Relaxed surfaces of CaMnGeO4 (Pnma)

Miller indices refer to the conventional cell with roughly a = 9.3 Å, b = 7.0 Å, c = 5.3 Å. A slab's termination, or an adsorbate's site, needn't be the most stable one. Unless it was free, the lattice is the bulk crystal's, which may come from another functional.

A (100) slab (8 Ca, 8 Ge, 8 Mn and 32 O atoms), relaxed in r2SCAN+U with the first 28 atoms held:
56
Lattice="6.9446 0 0 0 10.733 0 0 0 24.5811" pbc="T T F"
Ge 5.208 0.116 9.31
Ge 5.208 5.482 9.31
Ca 1.736 0.083 9.618
Ca 1.736 5.45 9.618
O 1.736 3.076 9.739
O 1.736 8.443 9.739
O 5.208 3.797 9.821
O 5.208 9.164 9.821
O 3.804 0.954 9.924
O 6.613 0.954 9.924
O 3.804 6.32 9.924
O 6.613 6.32 9.924
Mn 0 2.683 11.04
Mn 3.472 2.683 11.04
Mn 0 8.05 11.04
Mn 3.472 8.05 11.04
O 0.332 4.413 12.155
O 3.141 4.413 12.155
O 0.332 9.779 12.155
O 3.141 9.779 12.155
O 1.736 1.569 12.258
O 5.208 2.29 12.34
O 1.736 6.936 12.258
O 5.208 7.657 12.34
Ca 5.208 5.283 12.461
Ca 5.208 10.65 12.461
Ge 1.736 5.251 12.769
Ge 1.736 10.617 12.769
Mn 3.22 0.518 6.923
Mn 0.252 5.884 6.923
O 3.411 2.753 7.177
O 0.062 8.12 7.176
O 0.594 3.88 7.361
O 2.879 9.247 7.362
O 5.138 0.334 7.561
O 1.399 1.104 7.636
O 5.278 5.702 7.562
O 2.073 6.47 7.636
Ca 5.547 2.724 7.777
Ca 4.871 8.092 7.776
Ge 1.841 2.782 7.944
Ge 1.631 8.148 7.944
Ge 5.103 2.585 14.135
Ge 5.312 7.952 14.135
Ca 1.398 2.642 14.302
Ca 2.072 8.006 14.303
O 5.545 4.264 14.444
O 4.872 9.631 14.443
O 1.806 5.034 14.518
O 1.666 10.398 14.518
O 6.352 1.488 14.719
O 4.065 6.854 14.718
O 3.533 2.613 14.901
O 6.882 7.979 14.903
Mn 3.725 4.85 15.156
Mn 6.693 10.216 15.157

A (100) slab with OH added as an adsorbate (8 Ca, 8 Ge, 1 H, 8 Mn and 33 O atoms, net moment 1 μB), relaxed in r2SCAN+U with the first 14 atoms held:
58
Lattice="6.9446 0 0 0 10.733 0 0 0 24.5811" pbc="T T F"
Mn 3.22 0.518 6.924
Mn 0.252 5.884 6.924
O 3.411 2.753 7.178
O 0.062 8.12 7.177
O 0.594 3.88 7.362
O 2.879 9.247 7.362
O 5.138 0.334 7.562
O 1.399 1.104 7.636
O 5.278 5.702 7.562
O 2.073 6.47 7.636
Ca 5.547 2.724 7.778
Ca 4.871 8.092 7.777
Ge 1.841 2.782 7.945
Ge 1.631 8.148 7.945
Ge 5.235 0.175 9.289
Ge 5.214 5.542 9.315
O 1.953 3.166 9.705
O 3.864 6.551 9.732
O 1.448 8.494 9.698
Ca 1.711 0.132 9.827
O 6.58 1.153 9.838
O 5.294 3.874 9.847
Ca 1.832 5.505 9.762
O 5.273 9.223 9.784
O 3.849 0.966 10.028
O 6.612 6.335 10.12
Mn 6.844 8.12 10.9
Mn 3.762 2.84 11.013
Mn 3.406 7.968 11.136
Mn 0.181 2.582 11.174
O 0.258 9.767 11.752
O 1.824 6.816 11.942
O 2.996 9.789 11.918
O 5.309 7.791 12.13
O 0.864 4.208 12.213
O 3.67 4.644 12.192
Ca 5.072 10.557 12.241
O 1.518 1.394 12.412
O 5.231 2.099 12.501
Ca 5.913 5.428 12.52
Ge 2.151 5.308 12.765
Ge 1.601 10.398 12.765
Ge 5.333 7.924 13.99
O 6.723 6.936 14.205
Ge 5.175 2.505 14.252
Ca 1.349 2.836 14.316
O 5.291 9.624 14.312
O 5.804 4.154 14.417
O 1.505 9.889 14.395
O 2.035 5.162 14.514
O 3.943 7.034 14.582
O 3.569 2.716 14.901
O 6.451 1.564 15.026
Mn 4.027 4.959 14.983
Ca 1.686 7.659 15.028
Mn 6.773 10.375 15.541
O 0.513 8.843 16.665
H 0.038 8.552 17.444

A (100) slab with O added as an adsorbate (8 Ca, 8 Ge, 8 Mn and 33 O atoms, net moment 2 μB), relaxed in r2SCAN+U with the first 14 atoms held:
57
Lattice="6.9446 0 0 0 10.733 0 0 0 24.5811" pbc="T T F"
Mn 3.22 0.518 6.924
Mn 0.252 5.884 6.924
O 3.411 2.753 7.178
O 0.062 8.12 7.177
O 0.594 3.88 7.362
O 2.879 9.247 7.362
O 5.138 0.334 7.562
O 1.399 1.104 7.636
O 5.278 5.702 7.562
O 2.073 6.47 7.636
Ca 5.547 2.724 7.778
Ca 4.871 8.092 7.777
Ge 1.841 2.782 7.945
Ge 1.631 8.148 7.945
Ge 5.225 0.172 9.287
Ge 5.223 5.543 9.316
O 1.947 3.169 9.703
O 3.879 6.564 9.726
O 1.446 8.498 9.698
Ca 1.698 0.131 9.816
O 6.573 1.143 9.845
Ca 1.848 5.514 9.773
O 5.271 9.226 9.799
O 5.3 3.873 9.851
O 3.834 0.96 10.018
O 6.62 6.332 10.129
Mn 6.864 8.105 10.923
Mn 3.743 2.834 11.015
Mn 0.18 2.605 11.147
Mn 3.433 7.968 11.15
O 0.288 9.755 11.781
O 1.845 6.82 11.934
O 3.023 9.786 11.956
O 0.865 4.216 12.218
O 3.661 4.643 12.173
O 5.325 7.795 12.15
Ca 5.102 10.543 12.216
O 1.539 1.419 12.366
O 5.222 2.091 12.473
Ca 5.896 5.399 12.514
Ge 2.153 5.317 12.777
Ge 1.628 10.436 12.759
Ge 5.372 7.884 14.026
Ge 5.164 2.462 14.226
O 6.761 6.878 14.152
Ca 1.345 2.826 14.303
O 5.311 9.608 14.301
O 5.815 4.098 14.431
O 1.546 10.005 14.425
O 2.061 5.141 14.524
O 3.968 7.016 14.605
O 6.443 1.456 14.942
O 3.565 2.679 14.881
Mn 4.043 4.934 15.017
Ca 1.648 7.686 15.09
Mn 6.78 10.292 15.415
O 0.187 8.878 16.336

A (100) slab with O2H added as an adsorbate (8 Ca, 8 Ge, 1 H, 8 Mn and 34 O atoms, net moment 1 μB), relaxed in r2SCAN+U with the first 14 atoms held:
59
Lattice="6.9446 0 0 0 10.733 0 0 0 24.5811" pbc="T T F"
Mn 3.22 0.518 6.924
Mn 0.252 5.884 6.924
O 3.411 2.753 7.178
O 0.062 8.12 7.177
O 0.594 3.88 7.362
O 2.879 9.247 7.362
O 5.138 0.334 7.562
O 1.399 1.104 7.636
O 5.278 5.702 7.562
O 2.073 6.47 7.636
Ca 5.547 2.724 7.778
Ca 4.871 8.092 7.777
Ge 1.841 2.782 7.945
Ge 1.631 8.148 7.945
Ge 5.197 0.182 9.304
Ge 5.189 5.481 9.306
O 1.902 3.18 9.723
Ca 1.803 5.535 9.707
O 1.555 8.501 9.675
Ca 1.655 0.091 9.814
O 6.543 1.201 9.796
O 3.856 6.474 9.816
O 5.216 9.228 9.801
O 5.168 3.807 9.871
O 3.797 0.933 10.061
O 6.585 6.162 10.144
Mn 6.776 8.136 10.931
Mn 3.649 2.79 11.044
Mn 0.174 2.618 11.109
Mn 3.28 8.021 11.079
O 1.722 6.818 11.938
O 0.123 9.96 11.856
O 2.845 9.813 11.988
O 4.997 7.771 12.284
Ca 4.928 10.488 12.334
O 0.652 4.192 12.36
O 3.49 4.59 12.382
Ca 5.712 5.496 12.366
O 1.545 1.542 12.459
O 5.052 2.069 12.612
Ge 1.935 5.328 12.773
Ge 1.48 10.526 12.8
Ge 5.239 7.849 14.061
O 6.731 7 14.158
Ge 5.077 2.603 14.284
Ca 1.265 2.829 14.333
O 5.566 4.326 14.425
O 5.106 9.533 14.487
O 1.407 10.096 14.475
O 1.936 5.202 14.571
Mn 3.801 4.917 14.786
O 3.937 6.837 14.771
O 3.484 2.992 14.998
Ca 1.641 7.793 15.048
O 6.309 1.695 15.128
Mn 6.61 10.428 15.536
O 0.245 8.823 16.691
O 1.639 8.957 17.181
H 1.545 8.585 18.065
